Relaxed structures: P63/mmc Mg(0001) on Pm-3m CsCl(110)

17 cells of Mg(0001) on 6 of CsCl(110), with [5-4-10] along [001]; the film is strained by +0.6% and −2.8% in the plane and +0.6% along its normal. The learned potential PET-MAD placed the film on the substrate, for up to three pairs of terminations. DFT then relaxed up to 6 Å on each side of the interface, with the rest of the substrate held and the rest of the film rigid, and the same atoms of each slab alone.

The interface (Cl42Cs42Mg85), relaxed in r2SCAN+rVV10:
169
Lattice="8.185 0 0 0 17.3629 0 0 0 44.8" pbc="T T F"
Cs 0.004 -0.001 6.621
Cs 4.096 -0.001 6.621
Cl 2.047 2.89 6.642
Cl 6.139 2.89 6.642
Cs 0.004 5.787 6.621
Cs 4.096 5.787 6.621
Cl 2.047 8.677 6.642
Cl 6.139 8.677 6.642
Cs 0.004 11.575 6.621
Cs 4.096 11.575 6.621
Cl 2.047 14.465 6.642
Cl 6.139 14.465 6.642
Cl 2.044 0.001 9.488
Cl 6.136 0.001 9.488
Cs 0.008 2.9 9.509
Cs 4.1 2.9 9.509
Cl 2.044 5.789 9.488
Cl 6.136 5.789 9.488
Cs 0.008 8.688 9.509
Cs 4.1 8.688 9.509
Cl 2.044 11.576 9.488
Cl 6.136 11.576 9.488
Cs 0.008 14.475 9.509
Cs 4.1 14.475 9.509
Cs 0 0 12.42
Cs 4.092 0 12.42
Cl 2.046 2.894 12.42
Cl 6.139 2.894 12.42
Cs 0 5.788 12.42
Cs 4.092 5.788 12.42
Cl 2.046 8.681 12.42
Cl 6.139 8.681 12.42
Cs 0 11.575 12.42
Cs 4.092 11.575 12.42
Cl 2.046 14.469 12.42
Cl 6.139 14.469 12.42
Cl 2.046 0 15.314
Cl 6.139 0 15.314
Cs 0 2.894 15.314
Cs 4.092 2.894 15.314
Cl 2.046 5.788 15.314
Cl 6.139 5.788 15.314
Cs 0 8.681 15.314
Cs 4.092 8.681 15.314
Cl 2.046 11.575 15.314
Cl 6.139 11.575 15.314
Cs 0 14.469 15.314
Cs 4.092 14.469 15.314
Cs 0 0 18.208
Cs 4.092 0 18.208
Cl 2.046 2.894 18.208
Cl 6.139 2.894 18.208
Cs 0 5.788 18.208
Cs 4.092 5.788 18.208
Cl 2.046 8.681 18.208
Cl 6.139 8.681 18.208
Cs 0 11.575 18.208
Cs 4.092 11.575 18.208
Cl 2.046 14.469 18.208
Cl 6.139 14.469 18.208
Cl 2.062 0.003 21.047
Cl 2.022 5.79 21.047
Cl 2.044 11.578 21.035
Cs 4.091 2.889 21.118
Cs 8.182 2.903 21.113
Cs 4.075 8.69 21.129
Cs 8.169 8.675 21.07
Cl 6.137 11.578 21.135
Cs 0.011 14.465 21.129
Cs 4.101 14.482 21.071
Cl 6.125 5.798 21.161
Cl 6.146 17.358 21.161
Cl 2.041 2.9 23.818
Cl 1.991 8.673 23.801
Cl 2.091 14.489 23.802
Cs 0.094 0.03 23.988
Cs 3.982 5.772 23.984
Cs 8.174 5.836 24.028
Cs 0.06 11.474 23.966
Cs 4.027 11.688 23.962
Cs 4.087 17.323 24.026
Cl 6.131 2.897 24.263
Cl 5.885 8.759 24.336
Cl 6.383 14.398 24.343
Mg 6.142 2.889 26.839
Mg 5.279 8.965 26.877
Mg 7.003 14.171 26.883
Mg 0.815 1.883 27.723
Mg 3.287 3.9 27.726
Mg 2.809 6.978 27.746
Mg 2.343 10.034 27.672
Mg 1.754 13.119 27.69
Mg 1.29 16.155 27.739
Mg 3.723 0.86 27.813
Mg 0.377 4.914 27.811
Mg 5.682 5.926 27.771
Mg 8.097 8.009 27.766
Mg 7.578 11.086 27.795
Mg 4.701 12.045 27.788
Mg 4.194 15.138 27.773
Mg 6.586 17.209 27.774
Mg 3.453 8.646 30.332
Mg 5.373 13.737 30.341
Mg 7.743 15.764 30.347
Mg 1.967 0.461 30.389
Mg 7.276 1.49 30.369
Mg 4.42 2.514 30.358
Mg 1.521 3.516 30.38
Mg 6.8 4.526 30.371
Mg 3.913 5.572 30.404
Mg 1.026 6.596 30.392
Mg 6.32 7.62 30.35
Mg 0.558 9.662 30.377
Mg 5.831 10.652 30.377
Mg 2.939 11.707 30.378
Mg 0.045 12.732 30.375
Mg 2.459 14.758 30.367
Mg 4.861 16.804 30.418
Mg 3.729 0.865 32.971
Mg 0.84 1.886 32.971
Mg 6.136 2.908 32.971
Mg 3.247 3.929 32.971
Mg 0.358 4.951 32.971
Mg 5.654 5.972 32.971
Mg 2.766 6.993 32.971
Mg 8.062 8.015 32.971
Mg 5.173 9.036 32.971
Mg 2.284 10.057 32.971
Mg 7.58 11.079 32.971
Mg 4.691 12.1 32.971
Mg 1.803 13.121 32.971
Mg 7.099 14.143 32.971
Mg 4.21 15.164 32.971
Mg 1.321 16.185 32.971
Mg 6.617 17.207 32.971
Mg 1.981 0.475 35.578
Mg 7.277 1.496 35.578
Mg 4.388 2.517 35.578
Mg 1.499 3.539 35.578
Mg 6.795 4.56 35.578
Mg 3.907 5.581 35.578
Mg 1.018 6.603 35.578
Mg 6.314 7.624 35.578
Mg 3.425 8.645 35.578
Mg 0.536 9.667 35.578
Mg 5.833 10.688 35.578
Mg 2.944 11.709 35.578
Mg 0.055 12.731 35.578
Mg 5.351 13.752 35.578
Mg 2.462 14.774 35.578
Mg 7.758 15.795 35.578
Mg 4.87 16.816 35.578
Mg 3.728 0.866 38.207
Mg 0.84 1.887 38.207
Mg 6.136 2.908 38.207
Mg 3.247 3.93 38.207
Mg 0.358 4.951 38.207
Mg 5.654 5.973 38.207
Mg 2.765 6.994 38.207
Mg 8.062 8.015 38.207
Mg 5.173 9.037 38.207
Mg 2.284 10.058 38.207
Mg 7.58 11.079 38.207
Mg 4.691 12.101 38.207
Mg 1.803 13.122 38.207
Mg 7.099 14.143 38.207
Mg 4.21 15.165 38.207
Mg 1.321 16.186 38.207
Mg 6.617 17.207 38.207

The strained slab of P63/mmc Mg(0001) alone (Mg85), relaxed in r2SCAN+rVV10:
85
Lattice="8.185 0 0 0 17.3629 0 0 0 24" pbc="T T F"
Mg 3.738 0.841 6.742
Mg 0.85 1.862 6.742
Mg 6.146 2.883 6.741
Mg 3.257 3.905 6.742
Mg 0.368 4.926 6.742
Mg 5.664 5.947 6.743
Mg 2.775 6.969 6.742
Mg 8.072 7.99 6.743
Mg 5.183 9.011 6.744
Mg 2.294 10.033 6.743
Mg 7.59 11.054 6.742
Mg 4.701 12.076 6.743
Mg 1.812 13.097 6.742
Mg 7.109 14.118 6.741
Mg 4.22 15.14 6.743
Mg 1.331 16.161 6.742
Mg 6.627 17.182 6.742
Mg 1.988 0.455 9.411
Mg 7.285 1.476 9.411
Mg 4.396 2.497 9.411
Mg 1.507 3.519 9.412
Mg 6.803 4.54 9.411
Mg 3.914 5.561 9.412
Mg 1.025 6.583 9.412
Mg 6.321 7.604 9.412
Mg 3.433 8.625 9.412
Mg 0.544 9.647 9.412
Mg 5.84 10.668 9.412
Mg 2.951 11.69 9.412
Mg 0.062 12.711 9.412
Mg 5.359 13.732 9.412
Mg 2.47 14.754 9.412
Mg 7.766 15.775 9.411
Mg 4.877 16.796 9.412
Mg 3.734 0.85 12
Mg 0.845 1.871 12
Mg 6.141 2.892 12
Mg 3.252 3.914 12
Mg 0.364 4.935 12
Mg 5.66 5.956 12
Mg 2.771 6.978 12
Mg 8.067 7.999 12
Mg 5.178 9.02 12
Mg 2.29 10.042 12
Mg 7.586 11.063 12
Mg 4.697 12.084 12
Mg 1.808 13.106 12
Mg 7.104 14.127 12
Mg 4.215 15.149 12
Mg 1.327 16.17 12
Mg 6.623 17.191 12
Mg 1.986 0.459 14.607
Mg 7.282 1.48 14.607
Mg 4.394 2.502 14.607
Mg 1.505 3.523 14.607
Mg 6.801 4.545 14.607
Mg 3.912 5.566 14.607
Mg 1.023 6.587 14.607
Mg 6.319 7.609 14.607
Mg 3.431 8.63 14.607
Mg 0.542 9.651 14.607
Mg 5.838 10.673 14.607
Mg 2.949 11.694 14.607
Mg 0.06 12.715 14.607
Mg 5.356 13.737 14.607
Mg 2.468 14.758 14.607
Mg 7.764 15.779 14.607
Mg 4.875 16.801 14.607
Mg 3.734 0.85 17.236
Mg 0.845 1.872 17.236
Mg 6.141 2.893 17.236
Mg 3.252 3.914 17.236
Mg 0.364 4.936 17.236
Mg 5.66 5.957 17.236
Mg 2.771 6.978 17.236
Mg 8.067 8 17.236
Mg 5.178 9.021 17.236
Mg 2.289 10.042 17.236
Mg 7.586 11.064 17.236
Mg 4.697 12.085 17.236
Mg 1.808 13.106 17.236
Mg 7.104 14.128 17.236
Mg 4.215 15.149 17.236
Mg 1.327 16.171 17.236
Mg 6.623 17.192 17.236
